Relaxed point defects in ZrSn2O4 (P21/c)

Each is one defect in a periodic cell, named by the atoms that it adds and removes. Nearby atoms may have rearranged, and its site needn't be the most stable one. Unless it was free, the lattice is the bulk crystal's, which may come from another functional.

Zr in place of one Sn atom (O32Sn15Zr9, charge +1, atomic moments summing to 0.5 μB), loosely relaxed in r2SCAN+rVV10:
56
Lattice="0 -9.7785 0 7.7248 -4.8892 5.8797 -8.6361 -4.8892 5.7615" pbc="T T T"
O 0.839 -8.289 1.311
O 0.726 -3.421 1.289
O -0.869 -10.701 1.637
O -0.856 -5.853 1.618
O -2.13 -8.258 2.894
O 1.786 -6.434 2.946
O -2.135 -3.354 2.867
Zr -0.213 -2.461 2.918
O 1.707 -11.344 2.954
Zr -0.28 -7.35 2.961
Sn -5.811 -9.732 3.966
Sn -5.812 -4.894 4.092
Sn 2.377 -9.809 4.16
O 0.478 -8.842 4.187
Sn 2.369 -4.847 4.247
O 0.46 -3.972 4.213
O -1.168 -11.275 4.52
O -1.161 -6.411 4.543
Sn -3.063 -12.222 4.561
Sn 5.139 -12.225 4.639
Sn -3.086 -7.351 4.598
Sn 5.108 -7.342 4.627
O -6.643 -10.688 5.722
O -2.342 -13.734 5.757
O 1.451 -10.701 5.849
Zr -0.465 -9.793 5.813
O -2.41 -8.889 5.793
O -6.718 -5.823 5.781
O 1.449 -5.84 5.848
Zr -0.474 -14.687 5.868
O 5.864 -13.722 5.88
O 5.806 -8.869 5.856
Zr -6.185 -12.074 7.009
Sn -6.019 -7.334 7.009
O 0.267 -13.195 7.127
Sn 2.152 -12.204 7.084
O 0.213 -8.282 7.092
Sn 2.123 -7.365 7.074
O -1.482 -15.607 7.437
Sn -3.41 -14.53 7.41
O -1.414 -10.737 7.43
Sn 4.939 -14.682 7.532
Sn -3.307 -9.798 7.478
Sn 4.932 -9.801 7.573
O 1.181 -16.169 8.712
O -2.593 -13.148 8.725
Zr -0.699 -12.227 8.7
O 1.204 -11.283 8.745
O -2.606 -8.305 8.723
Zr -0.73 -7.321 8.696
O 0.025 -13.711 10.006
O 0.035 -8.792 10.039
O -1.596 -16.169 10.362
O -1.618 -11.286 10.359
Zr -0.947 -14.613 11.597
Zr -0.905 -9.815 11.596

Sn in place of one O atom (O31Sn17Zr8, charge +2), loosely relaxed in r2SCAN+rVV10:
56
Lattice="0 -9.7785 0 7.7248 -4.8892 5.8797 -8.6361 -4.8892 5.7615" pbc="T T T"
O 0.624 -8.313 1.301
O 0.697 -3.436 1.276
O -0.95 -10.787 1.614
O -0.999 -5.747 1.554
Zr -0.31 -7.243 2.844
O -2.176 -8.244 2.866
O 1.613 -6.41 2.946
O -2.211 -3.356 2.944
Zr -0.217 -2.449 2.916
O 1.661 -11.326 2.971
Sn -5.835 -4.91 4.097
Sn 2.381 -9.823 4.232
O 0.469 -8.772 4.169
Sn 2.354 -4.897 4.153
O 0.447 -3.951 4.219
O -1.226 -11.238 4.51
Sn -3.12 -7.29 4.51
Sn 5.036 -7.275 4.517
O -1.229 -6.349 4.507
Sn -2.969 -12.297 4.648
Sn 5.112 -12.212 4.722
Sn -5.268 -10.858 5.714
Zr -0.487 -9.664 5.728
Zr 7.467 -9.549 5.775
O -2.396 -8.737 5.793
O -6.713 -5.78 5.833
Zr -0.438 -4.939 5.832
O -2.353 -13.763 5.872
O 5.801 -13.789 5.857
O 1.307 -10.7 5.853
O 5.645 -8.746 5.868
O 1.481 -5.809 5.884
Zr 7.693 -4.926 5.878
Sn 2.148 -12.176 6.997
Sn -6.045 -7.324 7.03
O 0.216 -8.279 7.12
Sn 2.126 -7.395 7.053
O 0.266 -13.239 7.181
O -1.497 -10.694 7.395
Sn -3.27 -9.619 7.442
O -1.34 -15.64 7.474
Sn -3.249 -14.762 7.541
Sn 4.897 -14.695 7.546
Sn -6.031 -12.835 7.587
Sn 4.785 -9.747 7.589
Zr -0.745 -12.137 8.654
O 1.187 -11.292 8.735
O -2.632 -8.229 8.747
Zr -0.662 -17.12 8.776
O 1.262 -16.243 8.824
O -2.579 -13.22 8.757
Sn 1.842 -14.259 9.226
O 0.002 -13.702 10.019
O -0.022 -8.892 10.004
O -1.569 -16.146 10.413
O -1.659 -11.33 10.359

Sn in place of one O atom (O31Sn17Zr8, charge +4), loosely relaxed in r2SCAN+rVV10:
56
Lattice="0 -9.7785 0 7.7248 -4.8892 5.8797 -8.6361 -4.8892 5.7615" pbc="T T T"
Sn 0.321 -7.545 0.337
O 0.627 -3.038 1.08
O -0.688 -5.799 1.558
O -0.856 -10.664 1.78
O -1.95 -8.086 2.868
O -2.054 -3.406 2.862
Zr -0.17 -12.262 3.021
O 1.766 -11.386 3.016
O 1.857 -6.398 2.978
Zr -0.129 -7.081 3.275
Sn -5.851 -9.861 4.056
Sn -5.89 -4.842 4.08
O 0.505 -4.102 4.138
Sn 2.399 -9.81 4.193
O 0.507 -8.791 4.202
Sn 2.462 -4.916 4.353
Sn -3.052 -12.272 4.509
Sn 4.866 -7.549 4.532
Sn -3.155 -7.373 4.484
O -1.133 -11.322 4.56
O -1.31 -6.294 4.636
Sn 5.078 -12.36 4.657
O -2.386 -8.838 5.743
O -2.341 -13.701 5.83
O -6.86 -10.718 5.815
Zr -0.462 -9.808 5.803
O 5.62 -8.993 5.821
O 1.365 -5.96 5.826
Zr -0.453 -14.619 5.88
O 6.082 -13.789 5.865
O 1.463 -10.67 5.871
O -6.61 -5.761 5.862
O 0.323 -13.14 7.049
Sn 2.149 -7.413 7.102
Sn -5.918 -7.298 7.074
Sn 2.174 -12.085 7.219
Sn -5.528 -11.801 7.157
O 0.237 -8.386 7.174
Sn -3.347 -14.739 7.367
O -1.512 -10.729 7.416
Sn -3.323 -9.683 7.388
O -1.388 -15.589 7.504
Sn 5.03 -14.532 7.615
Sn 4.975 -9.899 7.64
Zr -0.808 -12.319 8.536
O -2.738 -13.242 8.643
Zr -0.725 -7.369 8.633
O -2.648 -8.246 8.682
O 1.196 -16.322 8.797
O 1.002 -11.248 8.812
O -0.019 -13.824 9.835
O -0.148 -8.857 10.241
O -1.7 -11.719 10.402
O -1.543 -16.252 10.497
Zr -1.023 -14.264 11.515
Zr -0.916 -10.449 11.635

Sn in place of one O atom (O31Sn17Zr8, charge -2), loosely relaxed in r2SCAN+rVV10:
56
Lattice="0 -9.7785 0 7.7248 -4.8892 5.8797 -8.6361 -4.8892 5.7615" pbc="T T T"
O 0.633 -3.185 1.196
O 0.613 -8.383 1.35
O -1.05 -10.722 1.579
O -0.885 -5.809 1.576
O -2.125 -3.414 2.815
Zr -0.28 -12.164 2.892
O -2.221 -8.292 2.875
Zr -0.316 -7.335 2.898
O 1.624 -11.267 3.019
O 1.599 -6.654 3.202
Sn -5.851 -4.859 4.062
Sn 2.329 -4.916 4.061
O 0.419 -3.965 4.097
O 0.385 -8.885 4.198
Sn 2.333 -9.773 4.292
Sn -3.166 -12.242 4.459
O -1.269 -11.273 4.499
Sn 5.098 -7.256 4.508
O -1.266 -6.413 4.537
Sn 5.181 -12.116 4.62
Sn -3.142 -7.442 4.63
Zr -0.5 -4.865 5.737
O -2.425 -13.719 5.76
O 5.861 -13.697 5.78
Zr -0.569 -9.771 5.793
O 5.797 -8.825 5.812
O 1.409 -5.751 5.85
O -6.689 -5.708 5.813
O 1.314 -10.753 5.909
O -2.444 -8.895 5.906
Zr 7.707 -4.927 5.869
Sn -5.725 -10.378 6.298
Sn 2.149 -12.26 7.045
Sn 2.114 -7.346 6.954
O 0.238 -13.191 7.064
O 0.214 -8.272 7.076
Sn -5.995 -7.239 7.101
O -1.326 -15.56 7.415
Sn 4.809 -14.615 7.404
O -1.334 -10.76 7.449
Sn -3.264 -14.703 7.462
Sn -6 -12.831 7.509
Sn 4.906 -9.79 7.474
Sn -3.263 -9.885 7.849
O -2.608 -8.032 8.627
Zr -0.651 -17.063 8.705
O 1.278 -16.224 8.693
O -2.558 -13.183 8.693
Zr -0.665 -12.238 8.677
O 1.238 -11.328 8.777
Sn 2.033 -14.476 9.532
O 0.064 -13.759 9.939
O -0.057 -8.866 9.963
O -1.514 -16.1 10.373
O -1.567 -11.365 10.378
Zr -0.932 -14.49 11.576

Sn in place of one O atom (O31Sn17Zr8, charge -4), loosely relaxed in r2SCAN+rVV10:
56
Lattice="0 -9.7785 0 7.7248 -4.8892 5.8797 -8.6361 -4.8892 5.7615" pbc="T T T"
O 0.706 -8.461 1.322
O 0.577 -3.184 1.252
O -0.94 -5.817 1.521
O -1.08 -10.701 1.606
Zr -0.234 -7.328 2.809
O -2.111 -3.438 2.834
Zr -0.288 -12.13 2.942
O -2.227 -8.253 2.858
O 1.609 -11.219 2.997
O 1.452 -6.511 3.31
Sn -5.646 -9.622 3.818
Sn 2.344 -4.891 4.104
Sn -5.797 -4.792 4.116
Sn 2.33 -9.629 4.183
O 0.342 -8.892 4.159
O 0.451 -3.88 4.18
Sn 4.989 -7.321 4.391
Sn -3.184 -12.344 4.511
O -1.318 -11.269 4.535
O -1.232 -6.411 4.501
Sn 5.199 -12.051 4.619
Sn -3.107 -7.391 4.606
O -6.834 -5.941 5.659
O -2.38 -13.798 5.784
O 5.873 -13.643 5.798
O 1.316 -10.731 5.849
Zr -0.549 -9.764 5.795
O 5.76 -8.792 5.802
Zr -0.458 -4.912 5.751
O -2.437 -8.861 5.904
Zr 7.679 -4.978 5.86
O 1.464 -5.73 5.953
Sn -5.87 -10.4 6.494
Sn -5.765 -13.128 7.017
Sn 2.109 -12.222 7.037
Sn 2.179 -7.366 7.032
O 0.207 -13.173 7.079
O 0.259 -8.281 7.086
Sn -6.013 -7.242 7.09
O -1.267 -15.619 7.411
Sn 4.786 -14.56 7.408
Sn -3.251 -14.809 7.503
O -1.336 -10.734 7.456
Sn 4.854 -9.776 7.457
Sn -3.271 -9.852 7.821
Zr -0.61 -17.082 8.727
O -2.526 -13.217 8.662
Zr -0.642 -12.202 8.712
O 1.235 -11.302 8.745
O -2.569 -8.05 8.673
O 1.298 -16.231 8.786
O 0.1 -13.7 9.987
O -0.058 -8.878 9.984
O -1.499 -16.049 10.346
O -1.691 -11.344 10.335
Zr -0.965 -14.439 11.577

Sn in place of one O atom (O31Sn17Zr8, charge +3, atomic moments summing to 0.6 μB), loosely relaxed in r2SCAN+rVV10:
56
Lattice="0 -9.7785 0 7.7248 -4.8892 5.8797 -8.6361 -4.8892 5.7615" pbc="T T T"
Zr -0.023 -0.02 0.018
O 0.667 -8.307 1.324
O 0.674 -3.473 1.283
O -0.935 -10.773 1.632
O -1.034 -5.759 1.553
Zr -0.339 -7.245 2.845
O 1.668 -11.365 2.936
O -2.194 -8.235 2.87
O -2.208 -3.366 2.947
Zr -0.223 -2.475 2.909
O 1.6 -6.378 2.96
Sn 2.316 -9.815 4.131
O 0.434 -8.785 4.139
Sn -5.825 -4.909 4.125
Sn 2.357 -4.872 4.182
O 0.45 -3.93 4.275
O -1.204 -11.252 4.516
Sn -3.133 -7.296 4.528
Sn 5.022 -7.263 4.54
O -1.22 -6.366 4.535
Sn -2.949 -12.301 4.657
Sn 5.12 -12.219 4.705
Sn -5.189 -10.781 5.604
Zr -0.508 -9.662 5.719
O 1.364 -10.645 5.816
Zr 7.432 -9.567 5.774
O -2.42 -8.777 5.788
O -6.728 -5.81 5.821
Zr -0.422 -4.973 5.847
O 5.811 -13.771 5.869
O -2.29 -13.725 5.901
O 5.599 -8.772 5.866
O 1.496 -5.832 5.895
Sn 2.21 -12.055 7.005
Sn -6.064 -7.378 6.981
Sn 2.129 -7.436 7.047
O 0.203 -8.287 7.109
O 0.391 -13.354 7.334
O -1.465 -10.716 7.388
O -1.354 -15.638 7.496
Sn -3.241 -14.733 7.533
Sn 4.902 -14.7 7.548
Sn -3.267 -9.669 7.464
Sn -6.03 -12.702 7.57
Sn 4.757 -9.752 7.613
Zr -0.759 -12.12 8.703
O 1.192 -11.272 8.728
O -2.629 -8.255 8.743
Zr -0.678 -17.146 8.774
O 1.25 -16.25 8.798
O -2.586 -13.196 8.767
Sn 1.71 -14.237 9.023
O -0.005 -13.7 10.045
O -0.004 -8.881 10.023
O -1.566 -16.161 10.414
O -1.665 -11.314 10.373

Sn in place of one O atom (O31Sn17Zr8, charge +1, atomic moments summing to 0.6 μB), loosely relaxed in r2SCAN+rVV10:
56
Lattice="0 -9.7785 0 7.7248 -4.8892 5.8797 -8.6361 -4.8892 5.7615" pbc="T T T"
O 0.61 -8.324 1.319
O 0.717 -3.433 1.299
O -0.95 -10.79 1.591
O -1.001 -5.767 1.559
Zr -0.229 -12.215 2.92
O -2.175 -8.281 2.898
Zr -0.317 -7.256 2.868
O 1.603 -6.401 2.94
O -2.197 -3.369 2.91
O 1.651 -11.305 2.974
Sn -5.822 -4.917 4.09
Sn 2.36 -9.803 4.249
O 0.453 -8.773 4.188
Sn 2.347 -4.889 4.152
O 0.432 -3.939 4.211
O -1.27 -11.234 4.488
Sn 5.049 -7.245 4.498
O -1.253 -6.371 4.522
Sn -3.038 -12.291 4.595
Sn -3.132 -7.359 4.573
Sn 5.158 -12.172 4.721
Sn -5.228 -10.867 5.734
Zr -0.541 -9.686 5.749
O -2.377 -13.747 5.833
O 1.277 -10.717 5.846
Zr 7.517 -9.562 5.796
O 5.696 -8.746 5.845
O -6.71 -5.78 5.831
O 1.438 -5.827 5.84
Zr -0.462 -4.926 5.816
O 5.808 -13.775 5.853
O -2.436 -8.784 5.891
Zr 7.705 -4.911 5.867
Sn 2.142 -12.183 6.994
Sn 2.111 -7.394 7.009
O 0.205 -8.288 7.11
Sn -6.029 -7.314 7.052
O 0.263 -13.24 7.158
O -1.435 -10.714 7.411
O -1.355 -15.608 7.465
Sn -3.263 -14.74 7.512
Sn 4.899 -14.698 7.531
Sn 4.792 -9.741 7.547
Sn -6.034 -12.819 7.57
Sn -3.281 -9.729 7.635
O 1.249 -16.199 8.705
O -2.584 -13.205 8.732
Zr -0.723 -12.166 8.661
O 1.198 -11.306 8.737
O -2.603 -8.121 8.746
Zr -0.654 -17.099 8.758
Sn 1.882 -14.292 9.268
O 0.02 -13.702 10.022
O -0.002 -8.875 9.999
O -1.643 -11.313 10.347
O -1.518 -16.133 10.432

Sn in place of one O atom (O31Sn17Zr8, charge -1, atomic moments summing to 0.6 μB), loosely relaxed in r2SCAN+rVV10:
56
Lattice="0 -9.7785 0 7.7248 -4.8892 5.8797 -8.6361 -4.8892 5.7615" pbc="T T T"
O 0.607 -3.177 1.183
O 0.638 -8.365 1.33
O -1.034 -10.709 1.601
O -0.884 -5.794 1.566
O -2.127 -3.409 2.83
Zr -0.271 -12.163 2.904
O -2.21 -8.273 2.861
Zr -0.295 -7.334 2.886
O 1.642 -11.278 3.012
O 1.619 -6.659 3.215
Sn -5.851 -4.862 4.06
Sn 2.34 -4.917 4.086
O 0.433 -3.97 4.101
O 0.394 -8.893 4.187
Sn 2.356 -9.789 4.285
Sn -3.147 -12.263 4.478
O -1.25 -11.289 4.526
Sn 5.081 -7.3 4.506
O -1.249 -6.401 4.515
Sn 5.17 -12.14 4.623
Sn -3.126 -7.395 4.579
Zr -0.495 -4.867 5.74
O -2.429 -13.751 5.774
O 5.86 -13.694 5.798
Zr -0.519 -9.778 5.787
Zr 7.634 -9.57 5.81
O 5.736 -8.817 5.819
O -6.695 -5.716 5.81
O 1.326 -10.754 5.909
O -2.435 -8.874 5.854
O 1.418 -5.745 5.873
Zr 7.701 -4.927 5.871
Sn -5.789 -10.396 6.339
Sn 2.119 -7.341 6.973
O 0.213 -13.174 7.065
Sn 2.14 -12.279 7.052
O 0.223 -8.28 7.087
Sn -6.015 -7.248 7.077
O -1.32 -15.593 7.411
Sn 4.82 -14.618 7.419
Sn -3.252 -14.739 7.475
Sn -5.982 -12.848 7.526
O -1.381 -10.727 7.46
Sn 4.89 -9.803 7.523
Sn -3.245 -9.773 7.634
Zr -0.63 -17.062 8.725
O 1.289 -16.227 8.728
O -2.556 -13.204 8.701
Zr -0.678 -12.224 8.68
O -2.589 -8.107 8.66
O 1.222 -11.322 8.769
Sn 2.037 -14.451 9.53
O 0.062 -13.748 9.954
O -0.048 -8.865 9.976
O -1.53 -16.094 10.365
O -1.619 -11.345 10.362
